Relaxed surfaces of Th5Ni2Mn2N9 (Immm)

Miller indices refer to the conventional cell with roughly a = 3.9 Å, b = 3.5 Å, c = 35.8 Å. A slab's termination, or an adsorbate's site, needn't be the most stable one. Unless it was free, the lattice is the bulk crystal's, which may come from another functional.

A (001) slab (4 Mn, 18 N, 4 Ni and 10 Th atoms), relaxed in RPBE:
36
Lattice="3.4787 0 0 0 7.7841 0 0 0 31.6082" pbc="T T F"
N 0 0 7.846
N 0 3.892 7.846
Th 1.739 1.946 8.12
Th 1.739 5.838 8.12
Mn 0 0 9.936
N 0 1.946 9.852
Mn 0 3.892 9.936
N 0 5.838 9.852
N 0 0 11.876
N 0 3.892 11.876
Th 1.739 1.946 12
Th 1.739 5.838 12
N 0 1.946 13.805
N 0 5.838 13.805
Ni 0 0 13.859
Ni 0 3.892 13.859
N 0 0 15.804
Th 1.739 1.946 15.804
N 0 3.892 15.804
Th 1.739 5.838 15.804
Ni 0 0 17.749
Ni 0 3.892 17.749
N 0 1.946 17.803
N 0 5.838 17.803
Th 1.739 1.946 19.608
Th 1.739 5.838 19.608
N 0 0 19.733
N 0 3.892 19.733
Mn 0 0 21.672
Mn 0 3.892 21.672
N 0 1.946 21.756
N 0 5.838 21.756
Th 1.739 1.946 23.489
Th 1.739 5.838 23.489
N 0 0 23.762
N 0 3.892 23.762

A (001) slab with H added as an adsorbate (1 H, 8 Mn, 36 N, 8 Ni and 20 Th atoms, net moment 0.4 μB), relaxed in RPBE with the first 56 atoms held:
73
Lattice="6.9573 0 0 0 7.7841 0 0 0 31.6082" pbc="T T F"
N 0 0 6.596
N 3.479 0 6.596
N 0 3.892 6.596
N 3.479 3.892 6.596
Th 1.739 1.946 6.87
Th 5.218 1.946 6.87
Th 1.739 5.838 6.87
Th 5.218 5.838 6.87
N 0 1.946 8.602
N 3.479 1.946 8.602
N 0 5.838 8.602
N 3.479 5.838 8.602
Mn 0 0 8.686
Mn 3.479 0 8.686
Mn 0 3.892 8.686
Mn 3.479 3.892 8.686
N 0 0 10.626
N 3.479 0 10.626
N 0 3.892 10.626
N 3.479 3.892 10.626
Th 1.739 1.946 10.75
Th 5.218 1.946 10.75
Th 1.739 5.838 10.75
Th 5.218 5.838 10.75
Ni 0 0 12.609
Ni 3.479 0 12.609
N 0 1.946 12.555
N 3.479 1.946 12.555
Ni 0 3.892 12.609
Ni 3.479 3.892 12.609
N 0 5.838 12.555
N 3.479 5.838 12.555
N 0 0 14.554
N 3.479 0 14.554
Th 1.739 1.946 14.554
Th 5.218 1.946 14.554
N 0 3.892 14.554
N 3.479 3.892 14.554
Th 1.739 5.838 14.554
Th 5.218 5.838 14.554
Ni 0 0 16.499
Ni 3.479 0 16.499
Ni 0 3.892 16.499
Ni 3.479 3.892 16.499
N 0 1.946 16.553
N 3.479 1.946 16.553
N 0 5.838 16.553
N 3.479 5.838 16.553
Th 1.739 1.946 18.358
Th 5.218 1.946 18.358
Th 1.739 5.838 18.358
Th 5.218 5.838 18.358
N 0 0 18.483
N 3.479 0 18.483
N 0 3.892 18.483
N 3.479 3.892 18.483
Mn 6.943 0 20.349
Mn 3.468 0 20.433
Mn 3.466 3.892 20.407
Mn 6.946 3.892 20.445
N 3.463 1.949 20.51
N 3.463 5.835 20.51
N 6.94 1.926 20.576
N 6.94 5.858 20.575
Th 1.75 1.98 22.259
Th 5.185 1.981 22.256
Th 1.75 5.804 22.259
Th 5.185 5.803 22.255
N 3.463 0 22.526
N 3.468 3.893 22.544
N 6.94 3.892 22.54
N 6.948 7.783 22.895
H 0.007 7.78 23.941

A (001) slab (8 Mn, 36 N, 8 Ni and 20 Th atoms), relaxed in RPBE with the first 56 atoms held:
72
Lattice="6.9573 0 0 0 7.7841 0 0 0 31.6082" pbc="T T F"
N 0 0 6.596
N 3.479 0 6.596
N 0 3.892 6.596
N 3.479 3.892 6.596
Th 1.739 1.946 6.87
Th 5.218 1.946 6.87
Th 1.739 5.838 6.87
Th 5.218 5.838 6.87
N 0 1.946 8.602
N 3.479 1.946 8.602
N 0 5.838 8.602
N 3.479 5.838 8.602
Mn 0 0 8.686
Mn 3.479 0 8.686
Mn 0 3.892 8.686
Mn 3.479 3.892 8.686
N 0 0 10.626
N 3.479 0 10.626
N 0 3.892 10.626
N 3.479 3.892 10.626
Th 1.739 1.946 10.75
Th 5.218 1.946 10.75
Th 1.739 5.838 10.75
Th 5.218 5.838 10.75
Ni 0 0 12.609
Ni 3.479 0 12.609
N 0 1.946 12.555
N 3.479 1.946 12.555
Ni 0 3.892 12.609
Ni 3.479 3.892 12.609
N 0 5.838 12.555
N 3.479 5.838 12.555
N 0 0 14.554
N 3.479 0 14.554
Th 1.739 1.946 14.554
Th 5.218 1.946 14.554
N 0 3.892 14.554
N 3.479 3.892 14.554
Th 1.739 5.838 14.554
Th 5.218 5.838 14.554
Ni 0 0 16.499
Ni 3.479 0 16.499
Ni 0 3.892 16.499
Ni 3.479 3.892 16.499
N 0 1.946 16.553
N 3.479 1.946 16.553
N 0 5.838 16.553
N 3.479 5.838 16.553
Th 1.739 1.946 18.358
Th 5.218 1.946 18.358
Th 1.739 5.838 18.358
Th 5.218 5.838 18.358
N 0 0 18.483
N 3.479 0 18.483
N 0 3.892 18.483
N 3.479 3.892 18.483
Mn 0 0 20.424
Mn 3.479 0 20.423
Mn 0.001 3.892 20.423
Mn 3.478 3.892 20.423
N 0.001 1.946 20.503
N 3.478 1.946 20.501
N 0.001 5.838 20.502
N 3.478 5.838 20.501
Th 1.74 1.944 22.236
Th 5.219 1.946 22.236
Th 1.74 5.84 22.236
Th 5.218 5.838 22.236
N 3.476 0 22.512
N 3.478 3.893 22.509
N 6.955 3.892 22.51
N 6.956 7.783 22.512

A (001) slab (4 Mn, 18 N, 4 Ni and 10 Th atoms), relaxed in r2SCAN+rVV10:
36
Lattice="3.4466 0 0 0 7.7166 0 0 0 31.4377" pbc="T T F"
N 0 0 7.852
N 0 3.859 7.852
Th 1.723 1.928 8.099
Th 1.723 5.787 8.099
N 0 1.929 9.829
N 0 5.787 9.829
Mn 0 0 9.915
Mn 0 3.858 9.915
N 0 0 11.841
N 0 3.859 11.841
Th 1.723 1.929 11.956
Th 1.723 5.787 11.956
N 0 1.929 13.748
N 0 5.788 13.748
Ni 0 0 13.799
Ni 0 3.858 13.799
N 0 0 15.719
Th 1.723 1.929 15.719
N 0 3.858 15.719
Th 1.723 5.787 15.719
Ni 0 0 17.639
Ni 0 3.858 17.639
N 0 1.929 17.689
N 0 5.787 17.689
Th 1.723 1.929 19.482
Th 1.723 5.788 19.482
N 0 0 19.597
N 0 3.858 19.597
Mn 0 0 21.523
Mn 0 3.858 21.523
N 0 1.929 21.609
N 0 5.788 21.609
Th 1.723 1.93 23.339
Th 1.723 5.788 23.339
N 0 0 23.586
N 0 3.858 23.586

A (019) slab (16 Mn, 72 N, 16 Ni and 40 Th atoms, net moment 2.3 μB), relaxed in r2SCAN+rVV10 with the first 62 atoms held:
144
Lattice="7.7166 0 0 -1.9288 23.7589 0 0 0 26.2309" pbc="T T F"
Th -0.001 1.144 11.568
Th 3.858 1.144 11.568
Th 1.929 19.73 11.661
Th 5.787 19.73 11.661
Mn 0 22.385 11.673
N 1.929 22.423 11.706
Mn 3.858 22.385 11.673
N 5.787 22.423 11.706
N 1.929 12.014 11.836
N 5.788 12.014 11.836
Th 1.929 14.624 11.81
Th 5.787 14.624 11.81
Ni 0 17.2 11.755
N 1.929 17.234 11.784
Ni 3.858 17.2 11.755
N 5.787 17.234 11.784
N 1.929 6.825 11.914
N 5.788 6.825 11.914
Mn 0 6.863 11.947
Mn 3.858 6.863 11.947
Ni 0 12.048 11.865
Ni 3.858 12.048 11.865
Th 1.929 9.518 11.959
Th 5.788 9.518 11.959
Th 1.929 4.345 12.052
Th 5.788 4.345 12.052
N 0 18.682 13.032
N 3.858 18.682 13.032
N 1.928 0.231 13.056
N 5.787 0.231 13.056
N 0 13.499 13.115
N 3.858 13.499 13.115
N 0 3.008 13.174
N 3.859 3.008 13.174
N 0 8.316 13.199
N 3.858 8.316 13.199
Th 1.929 22.653 14.179
Th 5.787 22.653 14.179
Th 1.929 17.481 14.271
Th 5.787 17.481 14.271
Mn 0 20.135 14.284
Mn 3.858 20.135 14.284
N 1.929 20.173 14.317
N 5.787 20.173 14.317
N 1.929 9.764 14.446
N 5.788 9.764 14.446
Th 1.929 12.374 14.421
Th 5.787 12.374 14.421
Ni 0 14.95 14.366
Ni 3.858 14.95 14.366
N 1.929 14.984 14.395
N 5.787 14.984 14.395
N 1.929 4.575 14.525
N 5.788 4.575 14.525
Ni 0 9.799 14.476
Ni 3.858 9.799 14.476
Mn 0 4.613 14.558
Mn 3.858 4.613 14.558
Th 1.929 7.268 14.57
Th 5.788 7.268 14.57
Th 1.929 2.096 14.663
Th 5.788 2.096 14.663
N 0.001 22.901 8.193
N 3.859 22.902 8.192
N 1.929 4.59 8.28
N 5.788 4.59 8.28
Th 0 3.449 8.864
Th 3.858 3.449 8.864
Th 1.93 22.059 8.989
Th 5.788 22.059 8.99
Mn 1.93 0.763 9.104
Mn 5.788 0.764 9.104
N 0.001 0.902 9.176
N 3.859 0.901 9.176
N 1.929 8.996 9.23
N 5.788 8.996 9.231
N 1.929 19.063 9.151
N 5.787 19.064 9.152
Mn 0 9.099 9.326
Mn 3.858 9.102 9.325
Ni 0.002 19.393 9.265
Ni 3.859 19.392 9.265
Th 1.929 6.556 9.417
Th 5.787 6.556 9.417
N 1.929 14.034 9.361
N 5.789 14.033 9.36
Ni 0 14.161 9.366
Ni 3.859 14.16 9.365
Th 1.93 16.829 9.352
Th 5.788 16.83 9.352
Th 1.93 11.768 9.452
Th 5.787 11.767 9.452
N 0 15.861 10.435
N 3.86 15.86 10.436
N 1.93 2.485 10.517
N 5.788 2.485 10.517
N 0 5.309 10.506
N 3.858 5.308 10.504
N 0 10.647 10.539
N 3.858 10.647 10.54
N -0.001 20.843 10.531
N 3.857 20.845 10.531
N 0 11.336 15.573
N 3.858 11.335 15.576
N -0.001 0.741 15.684
N 3.857 0.739 15.685
N 0 6.124 15.737
N 3.859 6.119 15.741
N 0 16.361 15.678
N 3.858 16.361 15.679
N 0 21.675 15.715
N 3.859 21.676 15.715
Th 1.929 15.241 16.781
Th 5.787 15.241 16.782
Th 1.93 20.45 16.819
Th 5.787 20.451 16.819
N 1.928 7.6 16.894
N 5.789 7.601 16.894
Ni 0 12.8 16.857
Ni 3.859 12.801 16.857
Mn 0 17.904 16.895
Mn 3.858 17.906 16.894
Ni 0 7.696 17.034
Ni 3.859 7.696 17.034
N 1.93 13.02 16.977
N 5.787 13.02 16.979
N 1.929 18.007 16.987
N 5.787 18.007 16.987
N 1.929 2.293 17.053
N 5.786 2.293 17.053
Mn -0.001 2.492 17.148
Mn 3.858 2.491 17.145
Th 1.927 10.084 17.085
Th 5.79 10.084 17.085
Th 1.928 5.025 17.23
Th 5.788 5.025 17.23
Th 0.001 23.563 17.362
Th 3.858 23.563 17.362
N 0 9.283 17.943
N 3.858 9.269 17.948
N 1.929 22.408 17.942
N 5.787 22.408 17.941
N 0 4.092 18.02
N 3.858 4.09 18.016

A (017) slab (16 Mn, 72 N, 16 Ni and 40 Th atoms), relaxed in r2SCAN+rVV10:
144
Lattice="7.7166 0 0 -1.9288 21.667 0 0 0 27.072" pbc="T T F"
Th 0 20.286 8.066
N 3.859 17.759 8.228
N 0 17.98 8.239
N -0.002 8.384 8.303
N 3.86 8.399 8.308
Ni 2.067 18.162 8.275
Ni 5.65 18.162 8.275
N 0 12.888 8.723
N 3.858 12.912 8.738
Th 3.858 15.568 8.727
Th 0 15.756 8.698
Mn 1.915 13.015 8.825
Mn 5.802 13.015 8.825
N -0.026 3.021 8.936
N 3.884 3.021 8.937
Th 1.929 7.344 9.036
Th 5.787 7.345 9.038
Th 0 10.488 9.168
Th 3.858 10.494 9.181
N -1.704 19.679 9.455
N 1.704 19.679 9.454
Mn -0.013 4.734 9.621
Mn 3.872 4.734 9.623
N 1.93 4.921 9.685
N 5.789 4.907 9.69
N 1.874 14.726 9.829
N 5.843 14.726 9.828
Th 5.788 2.227 9.874
Th 1.93 2.346 9.904
N 0.001 21.56 9.984
N 1.929 9.384 10.423
N 5.787 9.383 10.424
Ni -1.892 21.363 10.355
Ni 1.893 21.363 10.355
Th 3.859 18.982 10.536
N 3.859 21.363 10.525
N -0.001 6.594 10.841
N 3.859 6.587 10.839
Th 0 18.688 10.916
N 3.858 16.063 11.032
N 0 16.197 11.044
Ni 1.946 16.27 11.038
Ni 5.771 16.271 11.038
Th 0 13.706 11.413
Th 3.858 13.672 11.458
N 0.061 1.228 11.56
N 3.798 1.227 11.56
N 3.858 11.041 11.611
N 0 11.063 11.569
Mn 1.925 11.107 11.619
Mn 5.791 11.108 11.619
Th 1.925 5.41 12.027
Th 5.79 5.396 12.025
Th -0.002 8.611 12.095
Th 3.86 8.602 12.093
N 2.063 17.862 12.12
N 5.655 17.862 12.12
Mn -0.003 2.898 12.514
Mn 3.862 2.898 12.514
N 5.788 2.932 12.498
N 1.929 2.968 12.551
N 1.946 12.705 12.693
N 5.771 12.705 12.692
Th 1.93 0.327 12.802
Th 5.788 0.298 12.811
N 0 19.489 13.237
Ni 1.943 19.415 13.26
Ni 5.775 19.415 13.26
N 3.859 19.53 13.253
N 1.917 7.456 13.369
N 5.803 7.456 13.369
Th 3.859 16.945 13.428
Th 0 16.794 13.644
N -0.015 4.617 13.703
N 3.871 4.617 13.703
N 0 14.21 13.819
Ni 1.916 14.325 13.812
N 3.858 14.251 13.835
Ni 5.801 14.325 13.812
Th 3.858 11.746 14.27
Th 0 11.775 14.261
N 1.913 21.035 14.379
N 5.805 21.035 14.38
N 3.858 9.105 14.521
N 0 9.141 14.574
Mn 1.926 9.174 14.558
Mn 5.791 9.175 14.558
Th 1.928 3.471 14.979
Th 5.79 3.462 14.977
Th -0.002 6.677 15.047
Th 3.863 6.663 15.045
N 1.796 15.878 14.952
N 5.921 15.878 14.952
Mn -0.004 0.965 15.453
N 1.93 1.032 15.461
Mn 3.863 0.966 15.453
N 5.788 1.01 15.503
N 1.99 10.845 15.512
N 5.727 10.845 15.512
Th 0.001 20.068 15.614
Th 3.859 20.034 15.659
Ni 1.913 17.469 16.034
N 3.859 17.543 16.028
Ni 5.804 17.469 16.034
N 0.001 17.677 16.04
N 1.928 5.486 16.233
N 5.789 5.478 16.231
Th 3.859 15.051 16.156
N 0 12.376 16.547
Th 0 14.757 16.536
N 0.001 2.69 16.648
N 3.859 2.689 16.649
Ni 1.966 12.377 16.717
Ni 5.751 12.377 16.717
N 3.858 12.179 17.088
Th 3.858 9.727 17.168
Th 0 9.846 17.198
N 1.985 19.014 17.243
N 5.732 19.013 17.244
N -0.001 7.165 17.382
N 3.858 7.152 17.387
Mn 1.915 7.338 17.449
Mn 5.801 7.339 17.451
N 2.155 14.06 17.618
N 5.562 14.06 17.617
Th 1.93 1.579 17.891
Th 5.788 1.585 17.904
Th 0.001 4.728 18.034
Th 3.859 4.729 18.036
N 1.903 9.052 18.135
N 5.814 9.051 18.136
Mn 1.944 20.725 18.247
Mn 5.774 20.725 18.247
Th 0.001 18.172 18.345
N 0.001 20.828 18.334
N 3.859 20.852 18.349
Th 3.859 17.984 18.374
N 1.928 3.674 18.764
N 5.79 3.688 18.769
Ni 1.792 15.578 18.797
Ni 5.926 15.577 18.797
N 3.859 15.759 18.833
N 0 15.981 18.844
Th 3.859 13.453 19.006

A (110) slab (16 Mn, 72 N, 16 Ni and 40 Th atoms), relaxed in r2SCAN+rVV10:
144
Lattice="10.347 0 0 -2.5865 17.9984 0 0 0 25.9016" pbc="T T F"
N 1.063 1.869 8.166
N 6.236 1.869 8.166
N -1.428 12.238 8.16
N 3.746 12.238 8.16
Ni 2.688 1.871 9.126
Ni 7.862 1.871 9.126
Th 0.265 3.669 9.072
Th 5.438 3.669 9.072
Mn 2.839 5.805 9.115
Mn 8.012 5.805 9.115
Th 0.393 7.73 9.123
Th 5.566 7.73 9.123
N 2.78 7.881 9.11
N 7.953 7.881 9.11
Th 2.972 10.397 9.055
Th 8.146 10.397 9.055
Mn 0.205 12.258 9.106
Mn 5.379 12.258 9.106
Th 0.258 0.055 9.159
Th 5.432 0.055 9.159
N 2.723 3.887 9.199
N 7.897 3.887 9.199
N 0.266 10.036 9.218
N 5.44 10.036 9.218
Th 2.935 14.133 9.157
Th 8.108 14.133 9.157
Ni 0.262 16.102 9.224
Ni 5.435 16.102 9.224
N 0.072 17.933 9.236
N 5.246 17.933 9.236
N 0.195 14.159 9.264
N 5.368 14.159 9.264
N -0.77 5.933 10.261
N 4.403 5.933 10.261
N 1.772 12.15 10.35
N 6.946 12.15 10.35
N 4.251 1.921 10.351
N 9.425 1.921 10.351
N 1.76 16.035 10.454
N 6.933 16.035 10.454
N 0.615 7.942 11.547
N 5.788 7.942 11.547
N 0.563 0.005 11.649
N 5.737 0.005 11.649
Th 3.132 3.75 11.633
Th 8.305 3.75 11.633
N 0.527 3.879 11.567
N 5.701 3.879 11.567
Mn 0.604 5.785 11.582
Mn 5.777 5.785 11.582
Th 3.187 7.627 11.649
Th 8.36 7.627 11.649
N 3.183 10.079 11.648
N 8.356 10.079 11.648
N -1.981 14.106 11.629
N 3.193 14.106 11.629
Ni 0.531 1.923 11.664
Ni 5.705 1.923 11.664
Th 0.609 10.412 11.658
Th 5.782 10.412 11.658
Mn 3.193 12.199 11.675
Mn 8.367 12.199 11.675
Th 0.605 14.234 11.691
Th 5.778 14.234 11.691
Ni -1.987 16.064 11.686
Ni 3.187 16.064 11.686
Th 0.561 17.995 11.681
Th 5.734 17.995 11.681
N 1.991 1.979 12.901
N 7.165 1.979 12.901
N 2.017 5.846 12.903
N 7.19 5.846 12.903
N -0.563 12.153 12.999
N 4.611 12.153 12.999
N -0.537 16.019 13.001
N 4.636 16.019 13.001
Th 0.893 0.003 14.22
Th 6.067 0.003 14.22
Ni 3.441 1.934 14.216
Ni 8.614 1.934 14.216
Th 0.849 3.764 14.211
Th 6.023 3.764 14.211
Mn 3.434 5.8 14.226
Mn 8.608 5.8 14.226
Th 0.845 7.586 14.244
Th 6.019 7.586 14.244
Ni 0.922 16.075 14.238
Ni 6.096 16.075 14.238
N 3.434 3.892 14.272
N 8.608 3.892 14.272
N 3.445 7.919 14.254
N 8.618 7.919 14.254
Th 3.441 10.372 14.253
Th 8.614 10.372 14.253
Mn 0.85 12.213 14.32
Mn 6.024 12.213 14.32
N 0.926 14.119 14.335
N 6.1 14.119 14.335
Th -1.678 14.248 14.269
Th 3.496 14.248 14.269
N 0.891 17.993 14.252
N 6.064 17.993 14.252
N 0.839 10.057 14.355
N 6.012 10.057 14.355
N 4.868 1.963 15.448
N 10.041 1.963 15.448
N -0.318 5.849 15.552
N 4.855 5.849 15.552
N 2.224 12.065 15.641
N 7.397 12.065 15.641
N 2.376 16.077 15.55
N 7.549 16.077 15.55
N 1.259 3.839 16.637
N 6.433 3.839 16.637
N 1.382 0.066 16.665
N 6.555 0.066 16.665
Ni 1.192 1.896 16.678
Ni 6.365 1.896 16.678
Th 3.693 3.865 16.745
Th 8.866 3.865 16.745
N 1.188 7.962 16.683
N 6.361 7.962 16.683
N -1.27 14.111 16.702
N 3.904 14.111 16.702
Th 1.195 17.943 16.743
Th 6.369 17.943 16.743
Mn 1.249 5.741 16.796
Mn 6.422 5.741 16.796
Th 3.655 7.602 16.847
Th 8.829 7.602 16.847
N -1.326 10.117 16.791
N 3.847 10.117 16.791
Th 1.061 10.268 16.778
Th 6.234 10.268 16.778
Mn -1.385 12.194 16.787
Mn 3.788 12.194 16.787
Th 1.189 14.33 16.83
Th 6.363 14.33 16.83
Ni -1.235 16.127 16.776
Ni 3.939 16.127 16.776
N 2.882 5.76 17.742
N 8.055 5.76 17.742
N 0.391 16.13 17.736
N 5.565 16.13 17.736
